Relaxed structures from a DFT study of these cases:
- tricarbonyl(trimethylenemethane)ruthenium adsorbed on a full inhibitor layer of aniline (bound by aniline + OH* → C6H6N* + H2O; 3.9 per nm²) on amorphous Ta2O5 with 4.7 OH per nm²
- the reaction [C6H6N]* + Ru(tmm)(CO)3 → [C6H6N]Ru(tmm)(CO)2* + CO (Ru(tmm)(CO)3 = tricarbonyl(trimethylenemethane)ruthenium) at a full inhibitor layer of aniline (bound by aniline + OH* → C6H6N* + H2O; 3.9 per nm²) on amorphous Ta2O5 with 4.7 OH per nm²
- the reaction Ru(tmm)(CO)3 → Ru(tmm)(CO)2* + CO (Ru(tmm)(CO)3 = tricarbonyl(trimethylenemethane)ruthenium) at a full inhibitor layer of aniline (bound by aniline + OH* → C6H6N* + H2O; 3.9 per nm²) on amorphous Ta2O5 with 4.7 OH per nm²
- tricarbonyl(trimethylenemethane)ruthenium adsorbed on a full inhibitor layer of aniline (bound by aniline + OH* → C6H6N* + H2O; 3.9 per nm²), less one molecule per cell, on amorphous Ta2O5 with 4.7 OH per nm²
- the reaction O-H* + Ru(tmm)(CO)3 → O-Ru(CO)3(tmm·H)* (Ru(tmm)(CO)3 = tricarbonyl(trimethylenemethane)ruthenium) at a full inhibitor layer of aniline (bound by aniline + OH* → C6H6N* + H2O; 3.9 per nm²), less one molecule per cell, on amorphous Ta2O5 with 4.7 OH per nm²
- the reaction Ru(tmm)(CO)3 → Ru(tmm)(CO)2* + CO (Ru(tmm)(CO)3 = tricarbonyl(trimethylenemethane)ruthenium) at a full inhibitor layer of aniline (bound by aniline + OH* → C6H6N* + H2O; 3.9 per nm²), less one molecule per cell, on amorphous Ta2O5 with 4.7 OH per nm²
- the reaction [C6H6N]* + Ru(tmm)(CO)3 → [C6H6N]Ru(tmm)(CO)2* + CO (Ru(tmm)(CO)3 = tricarbonyl(trimethylenemethane)ruthenium) at a full inhibitor layer of aniline (bound by aniline + OH* → C6H6N* + H2O; 3.9 per nm²), less one molecule per cell, on amorphous Ta2O5 with 4.7 OH per nm²

They can include metastable forms and reference structures, such as a clean host or a free molecule. Learned potentials proposed many of the starting structures, and made any amorphous part.

A slab (C31H38N4O65RuTa24), relaxed in r2SCAN+rVV10 with the first 49 atoms held:
163
Lattice="11.1278 0 0 -0.443 11.4116 0 0 0 32.5" pbc="T T F"
H 3.724 9.519 6
H 2.882 7.387 6.176
O 2.842 9.295 6.318
O 2.924 6.495 6.567
H 0.595 9.244 6.573
H 1.854 0.684 7.546
O 0.745 9.534 7.479
H 6.773 5.905 7.679
O 9.882 7.999 7.74
O 7.698 6.181 7.752
O 4.599 10.291 7.785
O 2.536 0.328 8.125
O 4.84 5.154 8.054
Ta 2.679 9.712 8.248
Ta 3.183 6.081 8.387
O 7.596 0.341 8.471
O 9.711 10.951 8.577
H 5.228 4.593 8.747
O 1.61 5.16 8.701
O 10.525 2.332 8.774
O 10.202 5.142 8.752
Ta 9.133 6.652 8.841
O 3.209 7.957 8.753
Ta 5.841 0.005 9.033
O 1.934 2.64 8.963
Ta 10.502 9.309 9.037
O 4.866 1.625 9.154
Ta 9.224 1.087 9.33
Ta 0.371 3.85 9.551
O 7.918 2.576 9.663
O 1.227 9.525 9.707
Ta 3.028 1.444 9.814
O 8.508 8.423 9.819
O 3.427 10.754 9.916
O -0.254 7.551 10.129
O 3.652 5.793 10.381
O 8.093 5.995 10.474
O 5.946 4.169 10.618
O 5.814 10.594 10.649
Ta 7.89 4.029 10.814
O 9.86 3.814 10.904
O 9.649 0.663 11.041
O 5.704 8.032 10.97
O 10.435 9.963 11.014
O 1.763 1.004 11.234
O 3.557 2.826 11.165
O 1.224 3.877 11.188
Ta 7.494 7.897 11.373
O 2.809 8.551 11.393
Ta 4.368 9.518 11.547
Ta 4.324 4.605 11.557
Ta 0.819 8.419 11.562
Ta -0.27 11.355 12.28
O 1.32 6.817 12.492
O 7.629 9.368 12.533
O 3.809 11.182 12.523
O -0.06 1.986 12.587
O 8.001 3.469 12.571
Ta 1.935 2.695 12.704
O 10.234 8.06 12.718
O 0.991 9.965 12.746
O 5.397 5.441 12.933
Ta 10.061 3.595 12.95
O 2.931 4.629 12.989
O 9.945 5.429 12.961
O 7.711 6.801 13.008
O 4.871 8.904 13.229
O 9.585 10.957 13.641
O 3.563 2.308 13.663
O 1.645 0.854 13.776
H 7.914 1.321 13.798
O 0.766 3.926 13.785
Ta 3.511 0.394 14.075
O 7.46 0.517 14.082
Ta 1.808 5.845 14.11
Ta 9.677 6.988 14.082
Ta 6.545 5.896 14.348
Ta 8.02 10.074 14.308
O 3.022 7.316 14.529
O 9.351 3.136 14.707
O 0.179 6.568 14.931
O 8.716 8.457 14.979
O 3.115 10.108 15.015
Ta 4.266 8.598 15.054
H 10.678 1.006 15.166
O 8.382 5.665 15.164
O 6.174 9.945 15.201
O 5.736 7.198 15.314
O 4.903 0.891 15.383
O 6.351 4.282 15.379
H 3.326 4.501 15.718
Ta 8.113 3.756 15.95
N 2.443 4.994 15.858
Ta 6.577 0.366 16.027
C 10.66 1.057 16.24
H 1.162 2.444 16.317
H 1.554 9.163 16.341
N 8.284 10.928 16.319
O 7.384 2.032 16.397
C 0.457 1.859 16.902
C 9.717 0.322 16.956
H 0.141 5.742 17.004
H 8.059 10.165 16.959
N 4.071 8.495 17.11
C 2.184 5.099 17.221
C 1.684 9.02 17.405
H 6.837 5.867 17.601
H 4.779 7.953 17.598
H 5.102 10.127 17.63
N 8.87 4.149 17.711
C 0.922 5.483 17.704
O 5.618 10.965 17.708
H 4.166 4.511 17.804
H -0.348 9.51 17.82
H 5.009 2.327 17.877
C 2.931 8.647 17.927
H 9.754 3.701 17.963
H 3.366 0.485 18.197
C 3.179 4.79 18.159
C 0.599 9.206 18.25
C 0.478 1.927 18.29
C 9.735 0.404 18.352
C 7.073 5.511 18.601
H 1.209 2.544 18.8
C 8.16 4.651 18.806
H 8.549 11.269 18.921
C 10.674 1.185 19.011
C 5.167 2.334 18.952
C 7.956 8.691 18.97
C 0.672 5.528 19.066
C 3.533 0.568 19.267
H 5.739 3.167 19.343
C 3.024 8.41 19.302
H 10.82 5.838 19.413
C 2.916 4.827 19.52
H 5.454 6.576 19.507
C 0.715 9.011 19.621
C 6.307 5.931 19.678
H 3.971 8.094 19.721
Ru 5.732 0.349 19.802
C 4.182 1.719 19.781
H 2.42 11.409 19.897
C 1.658 5.187 19.987
O 8.353 8.565 20.016
H 10.666 1.217 20.094
C 8.485 4.261 20.109
C 1.936 8.594 20.138
H 3.704 4.567 20.218
H 9.318 3.586 20.267
H -0.133 9.169 20.274
C 7.381 0.824 20.547
C 5.258 10.174 20.811
C 6.624 5.536 20.971
H 1.454 5.223 21.05
O 8.282 1.175 21.18
C 4.606 1.587 21.157
C 7.722 4.706 21.178
H 2.05 8.414 21.201
O 5.246 9.277 21.539
H 5.178 2.396 21.598
H 3.969 1.04 21.842
H 6.03 5.883 21.806
H 7.982 4.386 22.18

A slab (C30H38N4O64RuTa24), relaxed in r2SCAN+rVV10 with the first 49 atoms held:
161
Lattice="11.1278 0 0 -0.443 11.4116 0 0 0 32.5" pbc="T T F"
H 3.724 9.519 6
H 2.882 7.387 6.176
O 2.842 9.295 6.318
O 2.924 6.495 6.567
H 0.595 9.244 6.573
H 1.854 0.684 7.546
O 0.745 9.534 7.479
H 6.773 5.905 7.679
O 9.882 7.999 7.74
O 7.698 6.181 7.752
O 4.599 10.291 7.785
O 2.536 0.328 8.125
O 4.84 5.154 8.054
Ta 2.679 9.712 8.248
Ta 3.183 6.081 8.387
O 7.596 0.341 8.471
O 9.711 10.951 8.577
H 5.228 4.593 8.747
O 1.61 5.16 8.701
O 10.525 2.332 8.774
O 10.202 5.142 8.752
Ta 9.133 6.652 8.841
O 3.209 7.957 8.753
Ta 5.841 0.005 9.033
O 1.934 2.64 8.963
Ta 10.502 9.309 9.037
O 4.866 1.625 9.154
Ta 9.224 1.087 9.33
Ta 0.371 3.85 9.551
O 7.918 2.576 9.663
O 1.227 9.525 9.707
Ta 3.028 1.444 9.814
O 8.508 8.423 9.819
O 3.427 10.754 9.916
O -0.254 7.551 10.129
O 3.652 5.793 10.381
O 8.093 5.995 10.474
O 5.946 4.169 10.618
O 5.814 10.594 10.649
Ta 7.89 4.029 10.814
O 9.86 3.814 10.904
O 9.649 0.663 11.041
O 5.704 8.032 10.97
O 10.435 9.963 11.014
O 1.763 1.004 11.234
O 3.557 2.826 11.165
O 1.224 3.877 11.188
Ta 7.494 7.897 11.373
O 2.809 8.551 11.393
Ta 4.321 4.6 11.549
Ta 4.366 9.518 11.545
Ta 0.821 8.417 11.567
Ta -0.265 11.357 12.283
O 1.356 6.817 12.503
O 7.638 9.366 12.536
O 3.813 11.187 12.517
O -0.063 1.992 12.598
O 7.997 3.495 12.576
Ta 1.932 2.703 12.705
O 1.007 9.972 12.731
O 10.273 8.062 12.759
O 5.388 5.448 12.926
Ta 10.054 3.599 12.965
O 2.916 4.633 12.951
O 9.962 5.44 12.956
O 7.719 6.805 13.003
O 4.835 8.903 13.243
O 3.567 2.334 13.674
O 9.614 10.945 13.658
O 1.663 0.864 13.771
O 0.77 3.932 13.798
H 8.11 1.335 13.957
Ta 3.535 0.418 14.07
O 7.574 0.553 14.142
Ta 1.809 5.829 14.116
Ta 9.703 6.971 14.106
Ta 6.537 5.916 14.324
Ta 8.037 10.064 14.313
O 2.929 7.382 14.627
O 9.351 3.162 14.708
O 0.186 6.506 14.985
O 8.723 8.437 14.987
O 8.369 5.669 15.148
Ta 4.224 8.621 15.062
O 3.114 10.163 15.059
H 10.524 1.114 15.24
O 6.195 9.975 15.162
O 4.989 0.914 15.316
O 5.708 7.215 15.276
H 3.542 4.331 15.418
O 6.334 4.295 15.367
N 2.736 4.898 15.674
Ta 6.617 0.373 16.049
Ta 8.073 3.778 15.958
C 10.575 1.077 16.315
O 7.485 2.04 16.433
H 0.95 2.602 16.425
H 1.576 8.809 16.401
N 8.294 10.855 16.362
C 9.745 0.203 17.016
C 0.334 1.907 16.991
C 2.745 5.199 17.042
H 8.062 10.071 16.971
H 7.414 6.648 17.108
N 4.183 8.612 17.145
H 4.567 2.265 17.224
H 0.603 5.198 17.225
H 4.881 5.306 17.184
C 1.748 8.856 17.468
H 5.042 10.029 17.537
H 4.858 7.997 17.594
O 5.591 10.88 17.635
N 8.731 4.365 17.722
C 3.95 5.371 17.735
C 1.545 5.311 17.753
H -0.334 9.06 17.902
C 3.044 8.75 17.986
H 3.173 0.38 18.128
C 7.78 6.588 18.123
C 4.868 2.459 18.248
H 9.276 3.644 18.199
C 0.663 8.992 18.323
C 9.88 0.123 18.405
C 0.436 1.852 18.378
H 5.437 3.364 18.406
C 8.493 5.463 18.561
H 6.997 8.517 18.632
H 1.129 2.499 18.9
C 7.553 7.652 18.986
H 8.805 10.848 18.962
C 3.449 0.704 19.126
C 10.786 0.933 19.075
C 1.559 5.526 19.123
C 3.957 5.587 19.104
C 4.037 1.986 19.309
Ru 5.688 0.748 19.424
C 3.213 8.772 19.372
H 4.905 5.705 19.621
H 0.619 5.609 19.657
C 0.842 9.027 19.7
C 7.327 1.579 19.78
C 2.762 5.646 19.809
H 4.211 8.666 19.783
H 2.894 0.252 19.937
C 8.968 5.442 19.878
O 8.191 2.262 20.133
H 10.867 0.86 20.153
H 9.504 4.568 20.231
C 2.126 8.913 20.22
C 8.025 7.626 20.294
H -0.013 9.132 20.358
C 4.606 2.185 20.619
C 8.737 6.512 20.728
H 5.147 3.104 20.813
C 5.436 10.846 20.763
H 2.766 5.816 20.879
H 7.83 8.453 20.964
H 2.289 8.93 21.291
H 4.092 1.76 21.473
H 9.11 6.469 21.745
O 5.53 10.118 21.653

A slab (C31H38N4O65RuTa24), relaxed in r2SCAN+rVV10 with the first 49 atoms held:
163
Lattice="11.1278 0 0 -0.443 11.4116 0 0 0 32.5" pbc="T T F"
H 3.724 9.519 6
H 2.882 7.387 6.176
O 2.842 9.295 6.318
O 2.924 6.495 6.567
H 0.595 9.244 6.573
H 1.854 0.684 7.546
O 0.745 9.534 7.479
H 6.773 5.905 7.679
O 9.882 7.999 7.74
O 7.698 6.181 7.752
O 4.599 10.291 7.785
O 2.536 0.328 8.125
O 4.84 5.154 8.054
Ta 2.679 9.712 8.248
Ta 3.183 6.081 8.387
O 7.596 0.341 8.471
O 9.711 10.951 8.577
H 5.228 4.593 8.747
O 1.61 5.16 8.701
O 10.525 2.332 8.774
O 10.202 5.142 8.752
Ta 9.133 6.652 8.841
O 3.209 7.957 8.753
Ta 5.841 0.005 9.033
O 1.934 2.64 8.963
Ta 10.502 9.309 9.037
O 4.866 1.625 9.154
Ta 9.224 1.087 9.33
Ta 0.371 3.85 9.551
O 7.918 2.576 9.663
O 1.227 9.525 9.707
Ta 3.028 1.444 9.814
O 8.508 8.423 9.819
O 3.427 10.754 9.916
O -0.254 7.551 10.129
O 3.652 5.793 10.381
O 8.093 5.995 10.474
O 5.946 4.169 10.618
O 5.814 10.594 10.649
Ta 7.89 4.029 10.814
O 9.86 3.814 10.904
O 9.649 0.663 11.041
O 5.704 8.032 10.97
O 10.435 9.963 11.014
O 1.763 1.004 11.234
O 3.557 2.826 11.165
O 1.224 3.877 11.188
Ta 7.494 7.897 11.373
O 2.809 8.551 11.393
Ta 4.367 9.511 11.538
Ta 4.323 4.606 11.553
Ta 0.811 8.419 11.571
Ta -0.264 11.371 12.27
O 1.334 6.832 12.53
O 7.64 9.383 12.505
O 3.791 11.173 12.496
O -0.073 2.005 12.59
O 8.004 3.471 12.575
Ta 1.925 2.701 12.704
O 10.244 8.074 12.731
O 1.008 9.983 12.727
O 5.384 5.495 12.9
Ta 10.052 3.614 12.987
O 2.937 4.623 12.995
O 9.959 5.448 12.964
O 7.715 6.81 12.998
O 4.852 8.913 13.241
H 7.934 1.32 13.724
O 3.547 2.286 13.663
O 9.622 10.97 13.657
O 1.616 0.86 13.781
O 0.787 3.927 13.812
Ta 3.485 0.368 14.046
O 7.501 0.514 14.028
Ta 1.839 5.848 14.133
Ta 9.704 6.995 14.106
Ta 6.537 5.928 14.313
Ta 8.047 10.086 14.269
O 3.037 7.263 14.635
O 9.351 3.263 14.747
O 0.188 6.605 14.957
O 8.708 8.461 14.959
O 3.064 10.072 14.996
Ta 4.278 8.623 15.07
O 8.354 5.688 15.175
O 6.191 9.95 15.181
O 4.925 0.824 15.292
H 10.62 1.128 15.328
O 6.322 4.273 15.28
O 5.729 7.204 15.311
H 2.556 3.981 15.868
N 2.285 4.96 15.938
Ta 6.589 0.357 15.982
Ta 8.017 3.804 15.975
O 7.493 2.041 16.286
N 8.286 10.873 16.289
C 10.499 1.158 16.4
H 0.7 2.812 16.647
H 1.788 7.418 16.885
H 8.055 10.075 16.878
C 9.609 0.284 17.022
H 1.982 10.063 16.958
N 4.283 8.688 17.115
C 0.06 2.098 17.155
H 7.098 6.658 17.236
C 2.163 5.33 17.268
O 4.569 2.703 17.356
H 5.027 8.115 17.507
C 1.908 6.659 17.646
O 5.777 11.407 17.753
N 8.475 4.442 17.876
C 7.921 6.833 17.916
C 2.486 10.135 17.911
C 5.411 3.135 18.014
H 2.432 3.34 18.035
C 3.68 9.427 18.121
H 7.387 8.878 18.213
H 9.161 3.807 18.295
C 2.254 4.374 18.295
C 8.745 5.778 18.306
C 9.497 0.308 18.415
C 11.039 2.147 18.54
C 8.088 8.09 18.476
H 5.249 11.016 18.469
H 1.448 0.016 18.731
C 1.93 10.899 18.924
H 8.338 11.065 18.895
C 1.813 7.01 18.983
H 0.446 2.884 19.121
C 10.207 1.227 19.168
C 9.777 6.019 19.209
H 1.63 8.045 19.24
Ru 6.628 3.761 19.295
H 4.553 5.766 19.402
C 9.082 8.32 19.421
C 4.265 9.491 19.401
H 10.443 5.212 19.497
H 6.193 6.603 19.538
C 2.113 4.731 19.627
H 5.165 8.917 19.603
C 5.584 5.73 19.733
C 7.206 2.059 19.836
C 9.927 7.277 19.774
H 9.198 9.291 19.882
C 1.919 6.057 19.989
H 10.084 1.245 20.244
C 2.534 10.986 20.176
O 7.305 1.058 20.406
H 2.154 3.961 20.391
C 3.701 10.267 20.409
H 10.708 7.438 20.503
H 4.186 3.646 20.585
C 5.213 3.674 20.918
C 5.924 4.923 20.857
H 2.539 0.182 20.958
H 7.957 5.656 21.008
H 1.833 6.338 21.032
C 7.303 4.813 21.192
H 4.188 10.309 21.376
H 5.481 2.962 21.69
H 7.59 4.142 21.993
C 4.864 7.649 22.361
O 3.976 7.077 22.755

A slab (C30H38N4O64RuTa24), relaxed in r2SCAN+rVV10 with the first 49 atoms held:
161
Lattice="11.1278 0 0 -0.443 11.4116 0 0 0 32.5" pbc="T T F"
H 3.724 9.519 6
H 2.882 7.387 6.176
O 2.842 9.295 6.318
O 2.924 6.495 6.567
H 0.595 9.244 6.573
H 1.854 0.684 7.546
O 0.745 9.534 7.479
H 6.773 5.905 7.679
O 9.882 7.999 7.74
O 7.698 6.181 7.752
O 4.599 10.291 7.785
O 2.536 0.328 8.125
O 4.84 5.154 8.054
Ta 2.679 9.712 8.248
Ta 3.183 6.081 8.387
O 7.596 0.341 8.471
O 9.711 10.951 8.577
H 5.228 4.593 8.747
O 1.61 5.16 8.701
O 10.525 2.332 8.774
O 10.202 5.142 8.752
Ta 9.133 6.652 8.841
O 3.209 7.957 8.753
Ta 5.841 0.005 9.033
O 1.934 2.64 8.963
Ta 10.502 9.309 9.037
O 4.866 1.625 9.154
Ta 9.224 1.087 9.33
Ta 0.371 3.85 9.551
O 7.918 2.576 9.663
O 1.227 9.525 9.707
Ta 3.028 1.444 9.814
O 8.508 8.423 9.819
O 3.427 10.754 9.916
O -0.254 7.551 10.129
O 3.652 5.793 10.381
O 8.093 5.995 10.474
O 5.946 4.169 10.618
O 5.814 10.594 10.649
Ta 7.89 4.029 10.814
O 9.86 3.814 10.904
O 9.649 0.663 11.041
O 5.704 8.032 10.97
O 10.435 9.963 11.014
O 1.763 1.004 11.234
O 3.557 2.826 11.165
O 1.224 3.877 11.188
Ta 7.494 7.897 11.373
O 2.809 8.551 11.393
Ta 4.367 9.511 11.538
Ta 4.323 4.606 11.553
Ta 0.811 8.419 11.571
Ta -0.263 11.371 12.27
O 1.335 6.831 12.528
O 7.639 9.384 12.504
O 3.791 11.174 12.497
O -0.073 2.005 12.59
O 8.005 3.473 12.576
Ta 1.925 2.701 12.705
O 10.245 8.074 12.731
O 1.008 9.983 12.727
O 5.386 5.491 12.901
Ta 10.054 3.614 12.986
O 2.938 4.623 12.994
O 9.96 5.449 12.964
O 7.715 6.81 12.998
O 4.853 8.914 13.24
H 7.936 1.322 13.729
O 3.547 2.287 13.665
O 9.621 10.969 13.656
O 1.617 0.86 13.781
O 0.788 3.927 13.811
Ta 3.486 0.37 14.047
O 7.501 0.516 14.03
Ta 1.843 5.852 14.133
Ta 9.706 6.996 14.107
Ta 6.539 5.925 14.313
Ta 8.046 10.087 14.268
O 3.039 7.266 14.634
O 9.354 3.259 14.746
O 0.19 6.605 14.957
O 8.707 8.462 14.957
O 3.065 10.075 15.001
Ta 4.282 8.628 15.071
O 8.358 5.687 15.175
O 6.188 9.951 15.18
O 4.925 0.827 15.295
H 10.625 1.122 15.323
O 6.326 4.272 15.284
O 5.731 7.204 15.307
H 2.56 3.979 15.861
N 2.29 4.958 15.934
Ta 6.589 0.359 15.985
Ta 8.023 3.802 15.976
O 7.493 2.041 16.293
N 8.285 10.874 16.288
C 10.507 1.151 16.396
H 0.722 2.793 16.642
H 1.796 7.415 16.89
H 8.056 10.075 16.876
C 9.613 0.282 17.019
H 2.03 10.121 16.989
N 4.296 8.682 17.115
C 0.078 2.084 17.151
H 7.099 6.644 17.247
C 2.176 5.325 17.266
O 4.588 2.705 17.383
H 5.035 8.095 17.494
C 1.924 6.654 17.648
O 5.775 11.396 17.753
N 8.486 4.435 17.877
C 7.931 6.824 17.915
C 2.528 10.148 17.947
C 5.424 3.144 18.045
H 2.448 3.334 18.025
C 3.707 9.41 18.137
H 7.401 8.871 18.204
H 9.172 3.799 18.295
C 2.274 4.367 18.29
C 8.761 5.771 18.301
C 9.504 0.304 18.412
C -0.066 2.131 18.536
C 8.106 8.085 18.464
H 5.263 10.996 18.474
H 1.508 0.023 18.808
H 8.341 11.067 18.892
C 1.845 7.002 18.987
C 1.98 10.883 18.986
H 0.476 2.862 19.117
C 10.223 1.216 19.164
C 9.802 6.017 19.191
H 1.667 8.037 19.248
Ru 6.65 3.759 19.326
C 9.11 8.32 19.397
C 4.293 9.427 19.418
H 10.472 5.213 19.476
H 4.605 5.793 19.484
C 2.148 4.721 19.623
H 6.26 6.603 19.599
H 5.185 8.834 19.598
C 9.958 7.279 19.747
C 7.219 2.049 19.846
C 5.64 5.74 19.799
H 9.232 9.295 19.849
C 1.961 6.047 19.991
H 10.103 1.234 20.241
C 2.578 10.909 20.244
O 7.316 1.043 20.406
H 2.196 3.949 20.384
H 10.747 7.444 20.467
C 3.735 10.168 20.453
H 4.226 3.67 20.649
C 5.985 4.919 20.91
H 2.585 0.078 21.048
C 5.258 3.678 20.966
H 8.035 5.613 21.033
H 1.891 6.329 21.035
C 7.369 4.78 21.219
H 4.215 10.164 21.425
H 5.524 2.954 21.727
H 7.657 4.097 22.01
